Relaxed structures from a DFT study of an O vacancy near the interface of SiO2 on the polar faces of 4H-SiC

They can include metastable forms and reference structures, such as a clean host or a free molecule. Learned potentials proposed many of the starting structures, and made any amorphous part.

A periodic cell (C182H16O125Si240), relaxed in HSE06:
563
Lattice="10.6704 11.089 0 -11.524 11.089 0 -0.8096 0.6209 25.9901" pbc="T T T"
C 4.002 4.638 0.469
C 3.625 15.721 0.512
C -6.609 12.736 0.623
C 2.73 18.708 0.64
C 0.953 5.298 0.735
C 6.13 6.847 0.685
C -4.953 6.864 0.713
C 3.155 7.633 0.658
C -2.836 9.036 0.713
C 8.254 9.017 0.707
C -3.575 12.137 0.739
C 7.523 12.13 0.743
C 4.499 12.72 0.659
C 0.531 16.387 0.731
C 1.862 2.371 0.763
C -1.097 3.046 0.801
C -1.924 6.066 0.804
C 0.17 8.293 0.818
C -5.805 9.818 0.787
C 5.292 9.813 0.789
C -8.793 10.555 0.765
C 2.304 10.565 0.773
C -0.686 11.206 0.78
C 10.406 11.19 0.778
C 1.449 13.471 0.773
C -1.524 14.142 0.801
C -4.515 14.98 0.762
C 6.594 14.977 0.791
C -2.353 17.154 0.806
C -0.257 19.374 0.814
Si 2.729 5.854 1.183
Si -7.924 13.993 1.217
Si 3.191 13.985 1.243
Si 2.314 16.936 1.18
Si -6.233 8.087 1.34
Si 4.865 8.082 1.34
Si -4.077 10.329 1.281
Si 7.021 10.32 1.277
Si -4.947 13.267 1.342
Si -5.829 16.208 1.26
Si 5.299 16.218 1.303
Si -3.694 18.398 1.345
Si 0.591 3.575 1.396
Si -2.371 4.318 1.397
Si -0.241 6.585 1.441
Si -3.253 7.322 1.351
Si 1.88 8.825 1.363
Si -1.128 9.503 1.388
Si 4.024 11.042 1.372
Si -7.077 11.05 1.353
Si -10.082 11.742 1.387
Si 1.02 11.754 1.395
Si 6.159 13.262 1.364
Si 0.167 14.668 1.397
Si -2.808 15.408 1.387
Si -0.667 17.67 1.442
Si 1.456 19.903 1.352
Si -1.561 20.578 1.385
Si 9.193 12.448 1.509
Si -1.906 12.456 1.509
C 2.736 5.843 3.131
C 2.314 16.929 3.13
C -3.23 7.318 3.235
C -6.23 8.072 3.222
C 4.87 8.07 3.221
C 1.894 8.807 3.245
C -4.074 10.313 3.196
C 7.024 10.31 3.195
C -7.073 11.04 3.235
C 4.026 11.035 3.249
C -4.945 13.24 3.23
C 6.158 13.239 3.246
C -7.919 13.987 3.152
C 3.185 13.986 3.169
C -5.818 16.196 3.176
C 5.291 16.2 3.202
C -3.665 18.403 3.229
C 1.468 19.892 3.237
C 0.608 3.606 3.271
C -2.371 4.357 3.268
C -0.232 6.571 3.294
C -1.108 9.522 3.268
C -10.068 11.753 3.264
C 1.031 11.758 3.271
C -1.933 12.477 3.341
C 9.165 12.474 3.341
C 0.181 14.697 3.271
C -2.804 15.445 3.259
C -0.66 17.657 3.293
C -1.538 20.605 3.265
Si 2.33 4.125 3.822
Si 4.436 6.338 3.821
Si -4.515 8.571 3.836
Si 6.582 8.569 3.837
Si -6.231 14.475 3.833
Si 4.873 14.476 3.848
Si 1.905 15.213 3.826
Si -4.107 16.679 3.844
Si 4.011 17.43 3.827
Si 0.2 1.892 3.925
Si -0.662 4.843 3.896
Si -3.669 5.595 3.857
Si 1.486 7.072 3.856
Si -1.525 7.804 3.892
Si -7.501 9.309 3.864
Si 3.598 9.306 3.87
Si 0.608 10.027 3.889
Si 8.715 10.747 3.903
Si -2.383 10.751 3.904
Si -5.365 11.519 3.859
Si 5.735 11.516 3.866
Si -8.351 12.269 3.852
Si 2.749 12.267 3.862
Si -0.227 12.984 3.927
Si -3.241 13.722 3.887
Si 7.862 13.721 3.895
Si -1.093 15.931 3.892
Si 1.06 18.158 3.853
Si -1.957 18.888 3.888
Si 0.18 21.111 3.883
C 2.336 4.124 5.732
C -3.662 5.596 5.747
C 4.446 6.342 5.725
C 1.486 7.073 5.75
C -4.514 8.565 5.735
C 6.583 8.565 5.735
C -6.221 14.469 5.736
C 4.879 14.47 5.747
C 1.91 15.214 5.735
C -4.094 16.683 5.738
C 4.019 17.432 5.729
C 1.06 18.161 5.747
C 0.194 1.896 5.798
C -0.661 4.849 5.773
C -1.519 7.807 5.772
C -7.497 9.305 5.757
C 3.601 9.303 5.762
C 0.614 10.03 5.78
C -2.381 10.754 5.782
C 8.716 10.753 5.782
C -5.363 11.506 5.75
C 5.736 11.505 5.756
C -8.348 12.262 5.755
C 2.751 12.261 5.763
C -0.234 12.986 5.799
C -3.237 13.72 5.767
C 7.863 13.721 5.773
C -1.091 15.937 5.769
C -1.949 18.893 5.769
C 0.187 21.117 5.775
Si 0.635 3.628 6.381
Si -2.375 4.361 6.374
Si 2.756 5.843 6.381
Si -0.222 6.578 6.372
Si -3.239 7.327 6.362
Si -6.219 8.067 6.369
Si 4.878 8.065 6.37
Si 1.902 8.797 6.391
Si -1.093 9.531 6.401
Si -4.09 10.278 6.394
Si 7.008 10.276 6.397
Si -7.067 11.027 6.388
Si 4.031 11.025 6.392
Si -10.048 11.756 6.402
Si 1.049 11.757 6.406
Si -1.953 12.484 6.385
Si 9.146 12.483 6.387
Si -4.948 13.226 6.373
Si 6.153 13.226 6.379
Si -7.918 13.981 6.384
Si 3.18 13.981 6.388
Si 0.206 14.717 6.38
Si -2.806 15.449 6.368
Si -5.804 16.198 6.356
Si 5.296 16.2 6.36
Si 2.33 16.932 6.382
Si -0.65 17.666 6.368
Si -3.668 18.414 6.358
Si 1.475 19.886 6.388
Si -1.521 20.618 6.398
C -0.214 6.582 8.247
C -3.238 7.334 8.236
C -2.797 15.447 8.245
C -5.802 16.2 8.239
C 5.297 16.202 8.242
C -0.641 17.671 8.243
C -3.666 18.421 8.233
C 0.643 3.629 8.258
C -2.368 4.358 8.25
C 2.756 5.842 8.279
C -6.214 8.066 8.263
C 4.883 8.064 8.264
C -9.192 8.798 8.277
C 1.905 8.797 8.281
C -1.089 9.536 8.283
C -4.087 10.281 8.285
C 7.011 10.28 8.286
C -7.066 11.022 8.284
C 4.032 11.021 8.287
C -10.047 11.76 8.291
C 1.05 11.76 8.294
C -1.951 12.481 8.255
C 9.148 12.48 8.257
C -4.948 13.216 8.256
C 6.151 13.216 8.26
C -7.914 13.975 8.283
C 3.184 13.975 8.285
C 0.216 14.718 8.257
C 2.33 16.931 8.279
C -1.515 20.624 8.281
Si -1.057 3.106 8.85
Si -1.936 6.116 8.824
Si -1.486 14.195 8.846
Si -4.535 14.947 8.831
Si 6.563 14.948 8.834
Si -2.364 17.204 8.82
Si 1.052 5.346 8.912
Si -4.935 6.833 8.887
Si -7.91 7.566 8.915
Si 3.187 7.565 8.917
Si 0.196 8.301 8.902
Si -2.803 9.047 8.902
Si -5.791 9.785 8.92
Si 5.306 9.784 8.921
Si -8.767 10.523 8.915
Si 2.331 10.523 8.917
Si -11.763 11.266 8.906
Si -0.666 11.267 8.907
Si -3.653 12.008 8.913
Si 7.446 12.007 8.915
Si -6.644 12.742 8.939
Si 4.454 12.741 8.94
Si -9.616 13.491 8.925
Si 1.481 13.491 8.925
Si -7.493 15.697 8.916
Si 3.605 15.698 8.917
Si 0.624 16.436 8.909
Si -5.363 17.92 8.885
Si -0.23 19.39 8.899
Si -3.23 20.134 8.9
C -1.041 3.094 10.71
C -1.933 6.122 10.671
C -1.469 14.182 10.705
C -4.54 14.936 10.68
C 6.558 14.938 10.683
C -2.36 17.21 10.667
C 1.054 5.342 10.821
C -4.931 6.831 10.782
C -7.902 7.568 10.819
C 3.194 7.566 10.823
C 0.196 8.295 10.79
C -2.801 9.046 10.795
C -5.787 9.785 10.823
C 5.311 9.784 10.825
C -8.768 10.524 10.803
C 2.331 10.524 10.805
C -11.764 11.275 10.796
C -0.667 11.275 10.797
C -3.645 12.012 10.822
C 7.453 12.012 10.824
C -9.615 13.5 10.831
C 1.483 13.499 10.829
C -7.486 15.698 10.823
C 3.613 15.698 10.821
C 0.627 16.431 10.817
C -5.357 17.919 10.78
C -0.231 19.384 10.787
C -3.227 20.134 10.793
C -6.644 12.74 10.867
C 4.455 12.74 10.867
Si -2.363 4.355 11.09
Si -2.791 15.443 11.086
Si -5.324 5.094 11.385
Si -0.256 6.561 11.396
Si -3.214 7.3 11.385
Si -9.198 8.799 11.418
Si 1.899 8.799 11.419
Si -1.082 9.543 11.393
Si -4.076 10.281 11.437
Si 7.022 10.28 11.438
Si -10.051 11.765 11.407
Si 1.047 11.765 11.407
Si -4.917 13.253 11.447
Si 6.181 13.255 11.448
Si -5.751 16.182 11.384
Si -0.683 17.65 11.392
Si -3.641 18.388 11.382
Si -1.508 20.632 11.391
Si -1.508 1.426 11.452
Si 0.607 3.623 11.462
Si 2.765 5.842 11.459
Si -6.195 8.061 11.462
Si 4.903 8.06 11.462
Si -7.073 10.999 11.48
Si 4.026 10.999 11.482
Si -1.936 12.515 11.451
Si -7.923 13.992 11.504
Si 3.176 13.991 11.499
Si 0.179 14.711 11.455
Si 2.34 16.933 11.452
C -2.352 4.339 12.813
C -2.781 15.426 12.809
C -5.275 5.082 13.263
C -0.281 6.531 13.296
C -3.193 7.268 13.278
C -9.215 8.796 13.292
C 1.883 8.796 13.293
C -1.077 9.557 13.261
C -4.073 10.28 13.325
C 7.025 10.281 13.325
C -10.044 11.767 13.264
C 1.054 11.767 13.263
C -5.702 16.17 13.261
C -0.708 17.619 13.29
C -3.619 18.357 13.276
C -1.503 20.646 13.259
C -1.51 1.453 13.428
C 0.569 3.628 13.421
C 2.788 5.857 13.368
C -6.173 8.056 13.403
C 4.925 8.055 13.402
C -7.072 10.98 13.404
C 4.028 10.982 13.408
C -1.937 12.541 13.427
C -4.898 13.266 13.376
C 6.199 13.27 13.377
C 0.142 14.716 13.408
C 2.363 16.948 13.356
C -7.938 14.013 13.469
C 3.16 14.011 13.46
Si -0.901 4.794 13.845
Si -3.456 5.436 13.786
Si -1.498 7.813 13.84
Si -1.327 15.881 13.838
Si -3.882 16.525 13.784
Si -1.924 18.902 13.837
Si -2.738 2.882 13.87
Si -6.535 6.299 13.921
Si 4.563 6.298 13.919
Si 1.424 7.073 13.899
Si -10.475 10.046 13.882
Si 0.622 10.046 13.881
Si -2.364 10.773 13.927
Si 8.734 10.774 13.925
Si -3.164 13.97 13.868
Si 0.998 18.159 13.891
Si 0.228 1.872 13.995
Si -4.428 8.526 13.958
Si 6.67 8.526 13.956
Si -7.537 9.215 14.034
Si 3.561 9.216 14.031
Si -5.348 11.519 13.965
Si 5.754 11.524 13.968
Si -8.358 12.237 13.961
Si 2.739 12.237 13.961
Si -0.197 12.962 13.99
Si -6.168 14.504 13.956
Si 4.927 14.506 13.958
Si 1.826 15.286 14.04
Si 2.249 4.199 14.068
C -2.377 4.407 15.129
C -2.801 15.495 15.125
H 1.264 7.143 15.347
H 0.836 18.227 15.339
O -6.284 6.165 15.548
O 4.816 6.163 15.545
O -1.552 7.939 15.47
O -10.42 10.213 15.526
O 0.674 10.214 15.525
O -1.977 19.029 15.466
O -4.097 8.559 15.588
O 7.002 8.562 15.585
O 3.334 8.942 15.648
O -2.356 10.507 15.557
O 8.745 10.511 15.554
O -5.44 11.534 15.583
O 5.679 11.56 15.586
O -8.566 12.115 15.589
O 2.53 12.116 15.59
O 0.007 12.746 15.649
O -5.986 14.72 15.583
O 5.095 14.723 15.588
O 0.432 1.653 15.654
O 2 4.484 15.694
O -7.76 8.939 15.653
O 1.583 15.573 15.658
Si -2.601 8.997 16.123
Si -3.025 20.089 16.118
H -2.396 4.447 16.214
Si -9.988 11.631 16.217
Si 1.107 11.631 16.216
H -2.818 15.535 16.21
Si -6.309 16.005 16.51
Si 4.779 16.008 16.519
H -0.676 1.758 17.113
Si 2.435 5.138 17.129
O 2.476 6.753 17.09
Si -8.013 8.25 17.115
Si 3.098 8.252 17.111
Si -5.292 11.833 17.149
H -1.115 12.871 17.076
Si 1.99 16.229 17.091
O 2.025 17.844 17.083
Si 5.829 11.861 17.153
O -4.059 12.852 17.347
O 7.058 12.886 17.362
O -7.607 15.654 17.401
O 3.472 15.674 17.406
O -4.797 5.272 17.65
O -5.222 16.375 17.642
O -2.33 8.933 17.689
O -6.626 12.553 17.736
O 4.49 12.574 17.738
O -2.751 20.03 17.683
O -6.561 8.19 17.81
O 4.559 8.207 17.784
O -9.859 11.497 17.817
O 1.231 11.489 17.817
O -5.029 10.4 17.869
O 6.095 10.425 17.865
O -1.483 12.647 17.939
O -1.048 1.543 17.977
O -9.011 9.1 18.065
O 2.101 9.099 18.066
O 1.098 15.683 18.323
O 1.604 4.643 18.428
Si -2.895 13.236 18.398
Si 8.222 13.261 18.42
O -2.802 14.859 18.533
O -2.308 3.791 18.551
Si 5.601 9.084 18.634
Si -5.507 9.063 18.651
O -2.551 17.573 18.721
O -2.1 6.486 18.756
Si -2.687 7.987 18.945
Si -9.597 10.33 18.939
Si 1.497 10.322 18.937
Si -3.113 19.082 18.934
O -4.3 8.06 19.037
O -4.724 19.171 19.038
Si -6.927 13.308 19.143
Si 4.15 13.322 19.138
Si -5.619 16.127 19.235
Si -5.173 5.044 19.251
O -8.476 13.714 19.322
O 2.588 13.706 19.271
O -5.981 14.566 19.397
O 5.077 14.588 19.422
Si -2.339 5.077 19.538
Si -2.811 16.165 19.494
Si 1.48 14.807 19.646
Si 1.98 3.75 19.749
H -6.211 5.954 19.724
O 0.095 10.015 19.669
H -6.684 17.008 19.703
O -0.327 21.129 19.679
O -3.295 12.51 19.79
O 7.786 12.58 19.821
O -6.2 9.546 20.016
O 4.882 9.566 19.983
O -3.833 5.22 20.145
O -8.545 10.675 20.144
O -4.288 16.338 20.132
O 2.535 10.672 20.152
O 0.126 14.1 20.184
O 0.612 3.056 20.265
O -2.046 8.617 20.271
O -6.498 12.244 20.269
O 4.559 12.263 20.276
O -2.457 19.707 20.255
O -1.254 4.87 20.716
Si -7.003 10.772 20.67
Si 4.083 10.779 20.661
O -1.72 15.938 20.655
Si -0.968 9.671 20.835
Si -1.412 20.792 20.826
O 2.027 15.754 20.871
O 2.562 4.619 21.022
O 9.275 10.99 21.337
Si -2.807 12.233 21.297
Si 8.294 12.283 21.317
Si -0.916 14.683 21.29
Si -0.43 3.629 21.373
O -1.794 10.962 21.362
O -1.949 13.541 21.737
O -1.482 2.476 21.767
O 0.633 17.782 21.763
O 1.245 6.641 21.947
O -0.174 8.936 22.047
O -0.657 20.096 22.079
O -6.567 10.716 22.23
O 4.551 10.697 22.209
O -4.141 12.026 22.219
O 6.961 12.059 22.24
Si 1.245 16.335 22.172
Si 1.843 5.183 22.393
O 0.012 15.299 22.487
O 0.508 4.207 22.597
Si 0.25 7.585 22.804
Si -0.231 18.711 22.765
Si 5.646 11.544 23.068
Si -5.462 11.57 23.071
O -1.091 6.75 23.209
O -1.554 17.868 23.213
O 2.123 16.588 23.507
O -6.286 12.733 23.816
O 4.797 12.656 23.847
O -2.263 4.446 24.123
O 1.122 7.901 24.138
O -7.596 14.793 24.143
O -2.708 15.554 24.127
O 0.709 18.979 24.06
O 3.698 14.789 24.245
O -6.587 17.086 24.238
O -1.361 2.01 24.343
O -6.013 5.994 24.331
O -7.176 8.171 24.287
O 3.898 8.214 24.279
O -4.439 8.27 24.304
O -8.739 10.09 24.344
O 2.347 10.124 24.346
O 6.164 10.646 24.295
O -4.947 10.688 24.314
O -1.773 13.13 24.338
O -4.89 19.316 24.289
O -2.402 10.39 24.359
O -11.118 11.231 24.353
O -0.015 11.262 24.352
O -8.902 12.626 24.355
O 2.196 12.678 24.385
O -2.825 21.437 24.36
Si 3.487 5.204 24.46
Si -1.499 5.857 24.487
Si -1.941 16.966 24.488
Si 3.259 16.263 24.618
Si -7.479 13.313 24.72
Si -5.788 7.518 24.838
Si 5.264 7.494 24.805
Si -8.672 8.543 24.782
Si 2.42 8.585 24.813
Si 7.294 9.649 24.842
Si 3.653 13.292 24.764
Si -3.803 9.697 24.851
Si -9.615 11.298 24.913
Si 1.482 11.337 24.923
Si -1.479 11.638 24.909
Si 9.612 11.606 24.908
Si -2.311 3.109 25.07
Si -2.736 14.215 25.069
O -0.092 5.646 25.312
O -0.538 16.748 25.312
O -2.534 6.756 25.361
O -4.079 13.228 25.356
O 7.003 13.232 25.36
O -2.974 17.863 25.365
H 0.96 2.998 25.66
H -0.656 8.872 25.714
H -6.64 10.444 25.684
H 4.456 10.447 25.686
H 0.557 14.1 25.669
H -5.298 15.584 25.657
H 5.814 15.583 25.687
H -1.086 19.949 25.71
